Relaxed surfaces of V4O9 (Pnma)

Miller indices refer to the conventional cell with roughly a = 17.9 Å, b = 3.6 Å, c = 9.4 Å. A slab's termination, or an adsorbate's site, needn't be the most stable one. Unless it was free, the lattice is the bulk crystal's, which may come from another functional.

A (100) slab (36 O and 16 V atoms, net moment 8 μB), relaxed in r2SCAN:
52
Lattice="3.6228 0 0 0 9.3864 0 0 0 33.8193" pbc="T T F"
O 0.906 2.191 6.972
V 0.906 2.601 8.48
O 2.717 2.883 8.823
O 0.906 4.453 9.108
O 0.906 1.159 9.686
V 2.717 4.593 9.762
O 2.717 6.381 9.819
O 0.906 7.997 10.923
V 0.906 0.493 11.219
V 2.717 7.513 11.159
O 2.717 4.163 11.291
O 2.717 0.026 11.524
O 0.906 1.807 12.537
O 2.717 6.573 12.515
O 0.906 4.604 13.398
V 2.717 5.108 13.689
V 0.906 2.758 13.922
O 0.906 8.586 13.964
O 2.717 3.198 14.112
O 2.717 5.962 15.086
O 0.906 1.473 15.306
V 0.906 9.003 15.486
O 2.717 8.917 16.014
O 0.906 3.84 16.068
O 0.906 7.281 16.509
V 2.717 6.842 16.823
V 0.906 2.545 16.996
O 2.717 2.106 17.31
O 0.906 0.47 17.805
O 2.717 5.546 17.752
V 2.717 0.383 18.333
O 2.717 7.913 18.514
O 0.906 3.424 18.734
O 0.906 6.189 19.708
O 2.717 0.8 19.855
V 2.717 6.629 19.897
V 0.906 4.279 20.13
O 2.717 4.783 20.421
O 0.906 2.814 21.304
O 2.717 7.579 21.282
O 0.906 9.36 22.295
O 0.906 5.223 22.528
V 2.717 8.893 22.6
V 0.906 1.873 22.66
O 2.717 1.389 22.896
O 0.906 3.005 24.001
V 0.906 4.794 24.058
O 2.717 8.228 24.133
O 2.717 4.934 24.711
O 0.906 6.503 24.996
V 2.717 6.786 25.339
O 2.717 7.196 26.848
